Relaxed structures: P42/mnm RuO2(110) on Fm-3m Ag(100)

4 cells of RuO2(110) on 9 of Ag(100), with [1-1-2] along [011]; the film is strained by −1.6% and −3.1% in the plane and +0.9% along its normal. The learned potential PET-MAD placed the film on the substrate, for up to three pairs of terminations. DFT then relaxed up to 6 Å on each side of the interface, with the rest of the substrate held and the rest of the film rigid, and the same atoms of each slab alone.

The interface (54 Ag, 64 O and 32 Ru atoms), relaxed in r2SCAN+rVV10:
150
Lattice="8.6606 0 0 0 8.6606 0 0 0 38.4" pbc="T T F"
Ag 1.441 1.445 7.256
Ag 4.328 1.445 7.256
Ag 7.215 1.445 7.256
Ag 1.441 4.332 7.256
Ag 4.328 4.332 7.256
Ag 7.215 4.332 7.256
Ag 1.441 7.219 7.256
Ag 4.328 7.219 7.256
Ag 7.215 7.219 7.256
Ag 2.885 0 9.264
Ag 5.772 0 9.264
Ag 8.659 0 9.264
Ag 2.885 2.887 9.264
Ag 5.772 2.887 9.264
Ag 8.659 2.887 9.264
Ag 2.885 5.774 9.264
Ag 5.772 5.774 9.264
Ag 8.659 5.774 9.264
Ag 1.444 1.445 11.31
Ag 4.331 1.445 11.31
Ag 7.218 1.445 11.31
Ag 1.444 4.332 11.31
Ag 4.331 4.332 11.31
Ag 7.218 4.332 11.31
Ag 1.444 7.219 11.31
Ag 4.331 7.219 11.31
Ag 7.218 7.219 11.31
Ag 2.883 0.006 13.36
Ag 8.657 0.004 13.35
Ag -0.001 2.89 13.354
Ag 2.885 2.893 13.351
Ag 5.77 2.899 13.361
Ag 2.89 5.775 13.358
Ag 5.769 5.779 13.353
Ag 8.651 5.779 13.361
Ag 5.774 8.659 13.358
Ag 4.343 1.446 15.384
Ag 1.431 1.458 15.378
Ag 7.207 1.455 15.399
Ag 1.433 4.343 15.4
Ag 4.315 4.343 15.391
Ag 7.217 4.331 15.403
Ag 1.443 7.207 15.384
Ag 4.324 7.225 15.415
Ag 7.206 7.233 15.389
Ag 2.813 0.076 17.29
Ag 0.07 2.818 17.359
Ag 5.683 2.974 17.354
Ag 2.947 5.685 17.407
Ag 5.761 5.786 17.441
Ag 8.574 5.867 17.351
Ag 5.867 8.6 17.404
Ag 0.007 0.012 17.478
Ag 2.877 2.883 17.477
O 5.694 1.495 19.066
O 7.851 3.675 19.147
O 1.374 5.831 19.066
O 3.531 7.995 19.168
O 3.255 1.783 20.281
O 5.416 3.943 20.289
O 7.583 6.111 20.288
O 1.083 8.272 20.28
Ru 4.59 0.462 20.362
O 8.074 1.282 20.362
Ru 1.332 1.534 20.408
Ru 6.74 2.601 20.359
O 1.584 3.452 20.362
Ru 3.5 3.701 20.422
Ru 0.265 4.787 20.359
O 3.748 5.613 20.359
Ru 5.664 5.863 20.422
Ru 2.403 6.937 20.363
O 5.913 7.778 20.358
Ru 7.825 8.026 20.421
O 5.66 1.535 21.629
O 7.82 3.707 21.597
O 1.331 5.866 21.63
O 3.496 8.03 21.602
O 1.359 1.507 22.307
O 3.521 3.67 22.319
O 5.69 5.837 22.326
O 7.856 8.005 22.319
O 3.765 1.265 23.549
Ru 5.684 1.512 23.548
O 7.604 1.76 23.532
Ru 7.848 3.678 23.534
O 1.106 3.922 23.532
Ru 1.353 5.843 23.548
O 3.273 6.089 23.535
O 1.601 7.762 23.548
Ru 3.519 8.008 23.536
O 5.437 8.253 23.535
Ru 0.273 0.429 23.558
Ru 2.437 2.593 23.558
O 5.931 3.431 23.551
Ru 4.603 4.758 23.563
O 8.096 5.596 23.551
Ru 6.768 6.924 23.563
O 1.352 1.513 24.805
O 3.517 3.679 24.805
O 5.682 5.844 24.805
O 7.847 8.009 24.805
O 5.68 1.516 25.492
O 7.846 3.682 25.492
O 1.35 5.847 25.492
O 3.515 8.012 25.492
Ru 4.597 0.434 26.726
O 8.093 1.267 26.748
O 3.267 1.766 26.744
Ru 6.762 2.599 26.726
O 1.597 3.433 26.748
O 5.432 3.931 26.744
Ru 0.266 4.764 26.726
O 3.763 5.598 26.748
O 7.597 6.096 26.744
Ru 2.432 6.929 26.726
O 5.928 7.763 26.748
O 1.101 8.261 26.744
Ru 1.349 1.515 26.768
Ru 3.514 3.681 26.768
Ru 5.68 5.846 26.768
Ru 7.845 8.011 26.768
O 5.679 1.517 27.955
O 7.844 3.682 27.955
O 1.348 5.847 27.955
O 3.514 8.012 27.955
O 1.358 1.509 28.715
O 3.523 3.674 28.715
O 5.688 5.839 28.715
O 7.853 8.005 28.715
Ru 5.685 1.513 29.833
Ru 7.85 3.678 29.833
Ru 1.354 5.843 29.833
Ru 3.519 8.008 29.833
Ru 0.269 0.43 30.017
O 3.773 1.258 29.985
O 7.595 1.768 29.968
Ru 2.434 2.595 30.017
O 5.938 3.423 29.985
O 1.1 3.934 29.968
Ru 4.599 4.76 30.017
O 8.103 5.588 29.985
O 3.265 6.099 29.968
Ru 6.764 6.925 30.017
O 1.608 7.754 29.985
O 5.43 8.264 29.968
O 1.344 1.518 31.146
O 3.51 3.683 31.146
O 5.675 5.848 31.146
O 7.84 8.013 31.146

The strained slab of P42/mnm RuO2(110) alone (64 O and 32 Ru atoms), relaxed in r2SCAN+rVV10:
96
Lattice="8.6606 0 0 0 8.6606 0 0 0 25.6" pbc="T T F"
O 5.663 1.535 6.791
O 7.828 3.7 6.785
O 1.332 5.865 6.791
O 3.497 8.03 6.785
Ru 4.595 0.435 7.896
Ru 6.762 2.602 7.896
Ru 0.265 4.765 7.896
Ru 2.432 6.932 7.896
O 8.102 1.261 7.961
O 3.255 1.777 7.992
O 1.606 3.425 7.961
O 5.42 3.942 7.992
O 3.772 5.591 7.961
O 7.585 6.107 7.992
O 5.936 7.756 7.961
O 1.09 8.273 7.992
Ru 1.348 1.518 8.144
Ru 3.514 3.683 8.143
Ru 5.679 5.849 8.144
Ru 7.844 8.014 8.143
O 5.679 1.519 9.233
O 7.844 3.684 9.234
O 1.348 5.849 9.233
O 3.514 8.014 9.234
O 1.337 1.53 10.002
O 3.502 3.696 10.001
O 5.667 5.861 10.002
O 7.832 8.026 10.001
Ru 0.256 0.446 11.24
O 3.751 1.282 11.184
Ru 5.669 1.528 11.162
O 7.587 1.775 11.194
Ru 2.421 2.611 11.24
O 5.916 3.447 11.184
Ru 7.834 3.694 11.163
O 1.092 3.941 11.194
Ru 4.586 4.776 11.24
O 8.081 5.612 11.184
Ru 1.339 5.859 11.162
O 3.257 6.106 11.194
Ru 6.751 6.941 11.24
O 1.586 7.777 11.184
Ru 3.504 8.024 11.163
O 5.422 8.271 11.194
O 1.339 1.528 12.458
O 3.504 3.693 12.458
O 5.67 5.858 12.458
O 7.835 8.023 12.458
O 5.668 1.53 13.145
O 7.833 3.696 13.145
O 1.337 5.861 13.145
O 3.502 8.026 13.145
Ru 4.584 0.448 14.379
O 8.08 1.282 14.401
Ru 1.337 1.53 14.421
O 3.254 1.78 14.397
Ru 6.749 2.613 14.379
O 1.585 3.447 14.401
Ru 3.502 3.695 14.421
O 5.419 3.945 14.397
Ru 0.254 4.778 14.379
O 3.75 5.612 14.401
Ru 5.667 5.86 14.421
O 7.584 6.11 14.397
Ru 2.419 6.943 14.379
O 5.915 7.777 14.401
Ru 7.832 8.025 14.421
O 1.089 8.275 14.397
O 5.666 1.531 15.608
O 7.831 3.696 15.608
O 1.336 5.861 15.608
O 3.501 8.027 15.608
O 1.345 1.523 16.368
O 3.51 3.688 16.368
O 5.675 5.853 16.368
O 7.84 8.019 16.368
Ru 5.672 1.527 17.487
Ru 7.837 3.692 17.487
Ru 1.342 5.857 17.487
Ru 3.507 8.022 17.487
O 3.76 1.272 17.638
O 7.582 1.783 17.621
O 5.925 3.437 17.638
O 1.087 3.948 17.621
O 8.09 5.603 17.638
O 3.252 6.113 17.621
O 1.595 7.768 17.638
O 5.417 8.278 17.621
Ru 0.256 0.444 17.67
Ru 2.421 2.609 17.67
Ru 4.587 4.774 17.67
Ru 6.752 6.939 17.67
O 1.332 1.532 18.799
O 3.497 3.697 18.799
O 5.662 5.862 18.799
O 7.827 8.027 18.799
